Relaxed surfaces of LuVO4 (I41/amd)

Miller indices refer to the conventional cell with roughly a = 7.0 Å, c = 6.2 Å. A slab's termination, or an adsorbate's site, needn't be the most stable one. Unless it was free, the lattice is the bulk crystal's, which may come from another functional.

A (110) slab (4 Lu, 16 O and 4 V atoms), relaxed in r2SCAN:
24
Lattice="5.854 0 0 -2.5545 5.2672 0 0 0 24.5361" pbc="T T F"
O 0.702 0.143 7.572
O 3.875 2.491 7.572
V -1.916 3.95 8.431
Lu 2.288 1.317 8.678
O 2.518 3.607 9.401
O -0.496 4.294 9.401
O 3.83 0.892 10.136
O 0.747 1.741 10.136
Lu 1.011 3.95 10.984
V -0.639 1.317 11.052
O -0.84 2.722 11.98
O 2.862 5.179 11.98
O 2.087 2.722 12.556
O -0.065 5.179 12.556
V 2.288 1.317 13.484
Lu -1.916 3.95 13.552
O 0.903 0.892 14.4
O 3.674 1.741 14.4
O -0.409 3.607 15.135
O 2.431 4.294 15.135
Lu -0.639 1.317 15.859
V 1.011 3.95 16.105
O 3.629 0.143 16.964
O 0.948 2.491 16.964

A (110) slab with OH added as an adsorbate (1 H, 4 Lu, 17 O and 4 V atoms, net moment 1 μB), relaxed in r2SCAN with the first 16 atoms held:
26
Lattice="5.854 0 0 -2.5545 5.2672 0 0 0 24.5361" pbc="T T F"
O 0.702 0.143 6.322
O 3.875 2.491 6.322
V -1.916 3.95 7.181
Lu 2.288 1.317 7.428
O 2.518 3.607 8.151
O -0.496 4.294 8.151
O 3.83 0.892 8.886
O 0.747 1.741 8.886
Lu 1.011 3.95 9.734
V -0.639 1.317 9.802
O -0.84 2.722 10.73
O 2.862 5.179 10.73
O 2.087 2.722 11.306
O -0.065 5.179 11.306
V 2.288 1.317 12.234
Lu -1.916 3.95 12.302
O 0.91 0.897 13.149
O 3.671 1.746 13.16
O -0.405 3.591 13.906
O 2.415 4.343 13.867
Lu 5.175 1.33 14.659
V 1.028 3.92 14.83
O 1.12 2.43 15.641
O 3.594 0.036 15.798
H 2.83 2.228 16.098
O 3.814 2.227 16.235

A (110) slab (4 Lu, 16 O and 4 V atoms), relaxed in HSE06+D4 with the first 16 atoms held:
24
Lattice="5.854 0 0 -2.5545 5.2672 0 0 0 24.5361" pbc="T T F"
O 0.702 0.143 6.322
O 3.875 2.491 6.322
V -1.916 3.95 7.181
Lu 2.288 1.317 7.428
O 2.518 3.607 8.151
O -0.496 4.294 8.151
O 3.83 0.892 8.886
O 0.747 1.741 8.886
Lu 1.011 3.95 9.734
V -0.639 1.317 9.802
O -0.84 2.722 10.73
O 2.862 5.179 10.73
O 2.087 2.722 11.306
O -0.065 5.179 11.306
V 2.288 1.317 12.234
Lu -1.916 3.95 12.302
O 0.916 0.898 13.143
O 3.661 1.736 13.143
O -0.403 3.605 13.881
O 2.425 4.296 13.881
Lu -0.639 1.317 14.597
V 1.011 3.95 14.837
O 3.619 0.127 15.691
O 0.958 2.506 15.691

A (110) slab with OH added as an adsorbate (1 H, 4 Lu, 17 O and 4 V atoms, net moment 1 μB), relaxed in HSE06+D4 with the first 16 atoms held:
26
Lattice="5.854 0 0 -2.5545 5.2672 0 0 0 24.5361" pbc="T T F"
O 0.702 0.143 6.322
O 3.875 2.491 6.322
V -1.916 3.95 7.181
Lu 2.288 1.317 7.428
O 2.518 3.607 8.151
O -0.496 4.294 8.151
O 3.83 0.892 8.886
O 0.747 1.741 8.886
Lu 1.011 3.95 9.734
V -0.639 1.317 9.802
O -0.84 2.722 10.73
O 2.862 5.179 10.73
O 2.087 2.722 11.306
O -0.065 5.179 11.306
V 2.288 1.317 12.234
Lu -1.916 3.95 12.302
O 0.925 0.906 13.144
O 3.656 1.741 13.154
O -0.401 3.583 13.903
O 2.411 4.353 13.859
Lu 5.177 1.331 14.643
V 1.03 3.922 14.808
O 1.135 2.448 15.622
O 3.579 0.021 15.76
H 2.804 2.242 16.081
O 3.787 2.245 16.243
